Relaxed point defects in Hf2CuGa3 (R-3m)

Each is one defect in a periodic cell, named by the atoms that it adds and removes. Nearby atoms may have rearranged, and its site needn't be the most stable one. Unless it was free, the lattice is the bulk crystal's, which may come from another functional.

One Hf vacancy (Cu8Ga24Hf15), relaxed in r2SCAN:
47
Lattice="-5.194 2.9988 8.2117 -5.194 -2.9988 -8.2117 0 -5.9976 8.2117" pbc="T T T"
Hf -5.194 -2.999 -0.676
Hf -5.194 -5.993 0.514
Hf -7.787 -1.502 0.514
Hf -2.601 -1.502 0.514
Ga -6.486 -3.745 2.045
Ga -3.902 -3.745 2.045
Ga -5.194 -1.506 2.045
Ga -2.596 -5.997 2.058
Ga -1.298 -3.75 2.058
Ga -6.491 0.751 2.058
Ga -3.897 0.751 2.058
Hf -5.194 -6.141 3.642
Hf -7.915 -1.428 3.642
Hf -2.473 -1.428 3.642
Cu -5.194 -2.999 4.098
Hf -7.776 -4.49 4.619
Hf -2.612 -4.49 4.619
Hf -5.194 -0.017 4.619
Ga -6.519 -6.714 6.181
Ga -3.869 -6.714 6.181
Ga -5.194 -4.493 6.161
Ga -9.074 -2.288 6.181
Ga -6.488 -2.252 6.161
Ga -3.9 -2.252 6.161
Ga -1.314 -2.288 6.181
Ga -7.749 0.006 6.181
Ga -2.639 0.006 6.181
Hf -7.795 -4.5 7.7
Hf -2.593 -4.5 7.7
Hf -5.194 0.004 7.7
Cu -5.194 -5.982 8.225
Cu -7.778 -1.507 8.225
Cu -2.61 -1.507 8.225
Hf -5.194 -2.999 8.732
Ga -9.086 -5.246 10.227
Ga -1.303 -5.246 10.227
Ga -5.194 1.495 10.227
Ga -2.598 -2.998 10.269
Ga -3.896 -0.751 10.269
Hf -5.194 -2.999 11.806
Cu -7.765 -4.483 12.313
Cu -2.623 -4.483 12.313
Cu -5.194 -0.03 12.313
Ga -6.485 -3.744 14.367
Ga -3.903 -3.744 14.367
Ga -5.194 -1.508 14.367
Cu -5.194 -2.999 16.408

One Cu vacancy (Cu7Ga24Hf16), relaxed in r2SCAN:
47
Lattice="-5.194 2.9988 8.2117 -5.194 -2.9988 -8.2117 0 -5.9976 8.2117" pbc="T T T"
Cu -2.597 -1.499 -4.106
Hf -5.195 -2.998 -3.636
Ga -6.484 -5.233 -2.064
Ga -3.901 -5.234 -2.065
Ga -7.776 -3 -2.065
Ga -2.612 -3.001 -2.065
Ga -6.484 -0.762 -2.065
Ga -3.904 -0.764 -2.064
Ga -5.188 -7.507 -1.96
Ga -9.095 -0.747 -1.966
Ga -1.287 -0.75 -1.96
Hf -5.193 -2.999 -0.513
Cu -2.597 -4.498 0
Cu -5.194 0 0
Hf -5.197 -5.977 0.516
Hf -7.781 -1.505 0.52
Hf -2.616 -1.507 0.516
Ga -6.494 -3.75 2.055
Ga -3.892 -3.751 2.056
Ga -5.193 -1.497 2.055
Hf -5.19 -6.003 3.579
Hf -7.795 -1.497 3.574
Hf -2.59 -1.5 3.579
Cu -5.194 -2.999 4.106
Cu 0 -2.999 4.106
Cu -2.597 1.499 4.106
Hf -7.798 -4.497 4.633
Hf -2.593 -4.5 4.638
Hf -5.198 0.006 4.633
Ga -5.195 -4.5 6.157
Ga -6.496 -2.247 6.156
Ga -3.894 -2.247 6.157
Hf -7.772 -4.49 7.696
Hf -2.607 -4.492 7.692
Hf -5.191 -0.021 7.696
Cu -2.597 -1.499 8.212
Hf -5.195 -2.998 8.725
Ga -1.293 -5.251 10.178
Ga -9.101 -5.248 10.172
Ga -5.2 1.51 10.172
Ga -6.484 -5.233 10.276
Ga -3.905 -5.236 10.277
Ga -7.776 -2.996 10.276
Ga -2.612 -2.997 10.277
Ga -6.487 -0.764 10.276
Ga -3.904 -0.765 10.276
Hf -5.193 -2.999 11.848

One Ga vacancy (Cu8Ga23Hf16), relaxed in r2SCAN:
47
Lattice="-5.194 2.9988 8.2117 -5.194 -2.9988 -8.2117 0 -5.9976 8.2117" pbc="T T T"
Ga -3.899 -2.25 -6.157
Hf -5.248 -2.999 -3.607
Ga -3.872 -5.045 -2.059
Ga -3.872 -0.953 -2.047
Hf -5.248 -2.998 -0.499
Cu -2.597 -4.499 0.014
Hf -5.189 -5.991 0.5
Hf -7.791 -1.484 0.513
Hf -2.597 -1.509 0.49
Ga -3.891 0.743 2.043
Ga -1.303 0.743 2.043
Ga -2.597 -5.998 2.053
Ga -9.085 -3.742 2.063
Ga -6.497 -3.742 2.063
Ga -3.899 -3.748 2.051
Ga -5.194 -1.499 2.053
Ga 0 -1.499 2.053
Ga -6.489 0.749 2.055
Hf -5.189 -6.005 3.606
Hf -7.791 -1.489 3.616
Hf -2.597 -1.515 3.593
Cu -7.791 -7.492 4.102
Cu -10.381 -3.006 4.116
Cu -5.201 -3.006 4.116
Hf -7.791 -4.487 4.614
Hf -2.597 -4.513 4.619
Hf -5.141 -0.001 4.605
Ga -9.085 -6.726 6.16
Ga -6.497 -6.726 6.16
Ga -5.194 -4.498 6.159
Ga 0 -4.498 6.159
Ga -3.891 -2.27 6.158
Ga -1.303 -2.27 6.158
Ga -6.516 -2.046 6.153
Ga -2.597 0 6.159
Ga -6.516 2.046 6.164
Hf -7.791 -4.483 7.699
Hf -2.597 -4.51 7.704
Hf -5.141 0.001 7.713
Cu -5.187 -5.991 8.202
Cu -0.007 -5.991 8.202
Cu -2.597 -1.505 8.215
Hf -5.199 -2.992 8.711
Ga -2.597 -2.999 10.265
Ga -6.489 -0.749 10.263
Hf -5.199 -3.006 11.818
Cu -7.791 -4.497 12.303
